Relaxed structures: Ti2MoGe6

In Ti2MoGe6, one Ti atom in 8 was replaced by Nb, Hf or Ta. All runs used one cell of 36 atoms, in which the atoms and the lattice relaxed.

Nb substituting for Ti in Ti2MoGe6 (C222), 1 in 8, relaxed in r2SCAN:
36
Lattice="-4.8954 0.0024 -6.7109 4.8954 -0.0024 -6.7109 -4.8913 -8.4987 0" pbc="T T T"
Ge -3.619 -7.829 -11.217
Ge -3.718 -4.919 -11.217
Ge -1.185 -3.554 -11.196
Ge -1.261 -0.696 -11.196
Nb -3.668 -6.374 -8.965
Ti -1.223 -2.125 -8.953
Ge -6.15 -7.808 -8.933
Ge -1.232 -7.814 -8.942
Ge -6.105 -4.934 -8.942
Ge -1.187 -4.94 -8.933
Ge 1.189 -3.553 -8.934
Ge -3.701 -3.542 -8.934
Ge -3.634 -0.696 -8.934
Ge 1.256 -0.707 -8.934
Mo 0 -8.499 -6.712
Ge -7.337 -7.057 -6.712
Ge -2.436 -7.083 -6.698
Ge -4.901 -5.665 -6.698
Ge 0 -5.691 -6.712
Mo -7.337 -4.249 -6.712
Mo -2.442 -4.244 -6.705
Ge -4.896 -2.815 -6.712
Ge -0.002 -2.811 -6.711
Ge -2.444 -1.438 -6.711
Ge 2.451 -1.434 -6.712
Mo -0.003 -0.005 -6.705
Ge -3.631 -7.805 -4.482
Ti -6.117 -6.374 -4.464
Ti -1.22 -6.374 -4.464
Ge -3.706 -4.943 -4.482
Ge -1.185 -3.553 -4.483
Ti -3.669 -2.13 -4.469
Ti 1.223 -2.119 -4.469
Ge -1.26 -0.696 -4.483
Ti -3.668 -6.374 -2.243
Ti -1.223 -2.125 -2.242

Nb substituting for Ti in Ti2MoGe6 (C222), 1 in 8, relaxed in PBEsol:
36
Lattice="-4.863 0.002 -6.6898 4.863 -0.002 -6.6898 -4.8594 -8.433 0" pbc="T T T"
Ge -3.603 -7.763 -11.178
Ge -3.686 -4.886 -11.178
Ge -1.183 -3.522 -11.158
Ge -1.247 -0.695 -11.158
Ge -6.106 -7.744 -8.909
Nb -3.645 -6.325 -8.934
Ge -1.183 -4.906 -8.909
Ge -3.672 -3.51 -8.91
Ge 1.186 -3.521 -8.909
Ti -1.215 -2.108 -8.924
Ge -3.616 -0.695 -8.909
Ge 1.243 -0.707 -8.91
Mo 0 -8.434 -6.691
Ge -7.289 -7.003 -6.691
Ge -2.42 -7.027 -6.675
Ge -4.869 -5.623 -6.675
Ge 0 -5.647 -6.691
Mo -7.289 -4.216 -6.691
Mo -2.427 -4.212 -6.685
Ge -4.864 -2.793 -6.691
Ge -0.002 -2.79 -6.69
Ge -2.428 -1.427 -6.69
Ge 2.434 -1.424 -6.691
Mo -0.002 -0.004 -6.685
Ge -3.615 -7.74 -4.465
Ti -6.077 -6.325 -4.451
Ti -1.212 -6.325 -4.451
Ge -3.675 -4.91 -4.465
Ge -1.184 -3.521 -4.467
Ti -3.645 -2.114 -4.457
Ti 1.215 -2.103 -4.457
Ge -1.246 -0.695 -4.467
Ge -6.083 -7.746 -2.226
Ti -3.645 -6.325 -2.235
Ge -1.206 -4.903 -2.226
Ti -1.215 -2.108 -2.234

Hf substituting for Ti in Ti2MoGe6 (C222), 1 in 8, relaxed in r2SCAN:
36
Lattice="-4.9069 0.0036 -6.7259 4.9069 -0.0036 -6.7259 -4.9006 -8.5221 0" pbc="T T T"
Ge -3.635 -7.857 -11.259
Ge -3.716 -4.926 -11.259
Ge -1.188 -3.557 -11.221
Ge -1.262 -0.704 -11.221
Ge -6.19 -7.842 -8.956
Ge -1.231 -7.846 -8.953
Hf -3.675 -6.392 -8.972
Ge -6.12 -4.937 -8.953
Ge -1.161 -4.942 -8.956
Ge 1.188 -3.564 -8.956
Ge -3.715 -3.531 -8.959
Ti -1.225 -2.131 -8.971
Ge -3.638 -0.697 -8.956
Ge 1.265 -0.731 -8.959
Ge -7.354 -7.076 -6.729
Ge -2.42 -7.101 -6.683
Ge -4.931 -5.682 -6.683
Ge 0.003 -5.707 -6.729
Mo -2.451 -4.26 -6.729
Mo 2.454 -4.252 -6.729
Ge -4.907 -2.818 -6.728
Ge -0.001 -2.818 -6.727
Ge -2.449 -1.443 -6.727
Ge 2.456 -1.443 -6.728
Mo -4.904 -0.009 -6.729
Mo 0.001 -0.002 -6.729
Ge -3.645 -7.827 -4.492
Ti -6.137 -6.388 -4.467
Ti -1.214 -6.395 -4.467
Ge -3.706 -4.957 -4.492
Ge -1.188 -3.562 -4.497
Ti -3.677 -2.136 -4.485
Ti 1.226 -2.125 -4.485
Ge -1.262 -0.699 -4.497
Ti -1.225 -2.131 -2.25
Ti -3.675 -6.392 -2.248

Hf substituting for Ti in Ti2MoGe6 (C222), 1 in 8, relaxed in PBEsol:
36
Lattice="-4.8733 0.003 -6.7056 4.8733 -0.003 -6.7056 -4.868 -8.4545 0" pbc="T T T"
Ge -3.618 -7.79 -11.223
Ge -3.684 -4.892 -11.223
Ge -1.186 -3.525 -11.184
Ge -1.248 -0.703 -11.184
Ge -6.143 -7.776 -8.932
Hf -3.651 -6.341 -8.944
Ge -1.159 -4.906 -8.932
Ge -3.683 -3.5 -8.936
Ge 1.187 -3.531 -8.932
Ti -1.217 -2.114 -8.944
Ge -3.621 -0.696 -8.932
Ge 1.249 -0.728 -8.936
Ge -7.304 -7.02 -6.709
Ge -2.405 -7.044 -6.662
Ge 0.002 -5.662 -6.709
Ge -4.897 -5.638 -6.662
Mo -2.435 -4.226 -6.709
Mo 2.437 -4.218 -6.708
Ge -4.873 -2.797 -6.709
Ge -0.001 -2.796 -6.706
Ge -2.433 -1.431 -6.706
Ge 2.439 -1.431 -6.709
Mo -4.871 -0.009 -6.708
Mo 0.001 -0.001 -6.709
Ge -3.627 -7.76 -4.475
Ti -6.096 -6.338 -4.454
Ti -1.206 -6.343 -4.454
Ge -3.675 -4.922 -4.475
Ge -1.187 -3.529 -4.48
Ti -3.652 -2.12 -4.473
Ti 1.218 -2.107 -4.473
Ge -1.247 -0.698 -4.48
Ge -6.091 -7.775 -2.223
Ti -3.651 -6.341 -2.239
Ge -1.211 -4.906 -2.223
Ti -1.217 -2.114 -2.243

Ta substituting for Ti in Ti2MoGe6 (C222), 1 in 8, relaxed in r2SCAN:
36
Lattice="-4.894 0.002 -6.7082 4.894 -0.002 -6.7082 -4.8904 -8.4975 0" pbc="T T T"
Ge -3.62 -7.83 -11.21
Ge -3.716 -4.916 -11.21
Ge -1.183 -3.553 -11.191
Ge -1.262 -0.696 -11.191
Ta -3.668 -6.373 -8.961
Ge -6.15 -7.806 -8.931
Ge -1.233 -7.812 -8.939
Ge -6.102 -4.934 -8.939
Ge -1.186 -4.94 -8.931
Ge 1.189 -3.552 -8.93
Ge -3.701 -3.541 -8.931
Ti -1.223 -2.124 -8.949
Ge -3.634 -0.696 -8.93
Ge 1.255 -0.708 -8.931
Mo -0.001 -8.497 -6.709
Ge -7.336 -7.058 -6.709
Ge -2.433 -7.081 -6.694
Ge -4.903 -5.665 -6.694
Ge 0 -5.689 -6.709
Mo -7.335 -4.249 -6.709
Mo -2.444 -4.247 -6.707
Ge -4.894 -2.814 -6.709
Ge -0.002 -2.81 -6.708
Ge -2.444 -1.438 -6.708
Ge 2.449 -1.434 -6.709
Mo -0.001 -0.002 -6.707
Ge -3.632 -7.803 -4.481
Ti -6.12 -6.371 -4.459
Ti -1.215 -6.375 -4.459
Ge -3.704 -4.943 -4.481
Ge -1.187 -3.553 -4.483
Ti -3.668 -2.13 -4.467
Ti 1.222 -2.119 -4.467
Ge -1.258 -0.695 -4.483
Ti -3.668 -6.373 -2.242
Ti -1.223 -2.124 -2.242

Ta substituting for Ti in Ti2MoGe6 (C222), 1 in 8, relaxed in PBEsol:
36
Lattice="-4.8623 0.0018 -6.6879 4.8623 -0.0018 -6.6879 -4.8592 -8.4331 0" pbc="T T T"
Ge -3.604 -7.766 -11.175
Ge -3.685 -4.883 -11.175
Ge -1.181 -3.521 -11.155
Ge -1.248 -0.696 -11.155
Ge -6.108 -7.744 -8.907
Ta -3.644 -6.325 -8.931
Ge -1.181 -4.905 -8.907
Ge -3.672 -3.508 -8.908
Ge 1.186 -3.521 -8.907
Ti -1.215 -2.108 -8.921
Ge -3.616 -0.695 -8.907
Ge 1.243 -0.709 -8.908
Ge -7.289 -7.004 -6.689
Ge -2.416 -7.027 -6.671
Ge -4.872 -5.623 -6.671
Ge 0 -5.646 -6.689
Mo -7.289 -4.215 -6.689
Mo -2.429 -4.215 -6.687
Ge -4.862 -2.792 -6.689
Ge -0.002 -2.789 -6.688
Ge -2.428 -1.427 -6.688
Ge 2.433 -1.424 -6.689
Mo -0.001 -0.001 -6.687
Mo 4.859 -0.001 -6.689
Ge -3.616 -7.739 -4.464
Ge -3.673 -4.91 -4.464
Ge -1.186 -3.522 -4.467
Ti -3.644 -2.114 -4.455
Ti 1.215 -2.103 -4.455
Ge -1.244 -0.695 -4.467
Ti -6.081 -6.324 -4.446
Ti -1.208 -6.326 -4.446
Ge -6.083 -7.747 -2.225
Ti -3.644 -6.325 -2.234
Ge -1.206 -4.902 -2.225
Ti -1.215 -2.108 -2.234
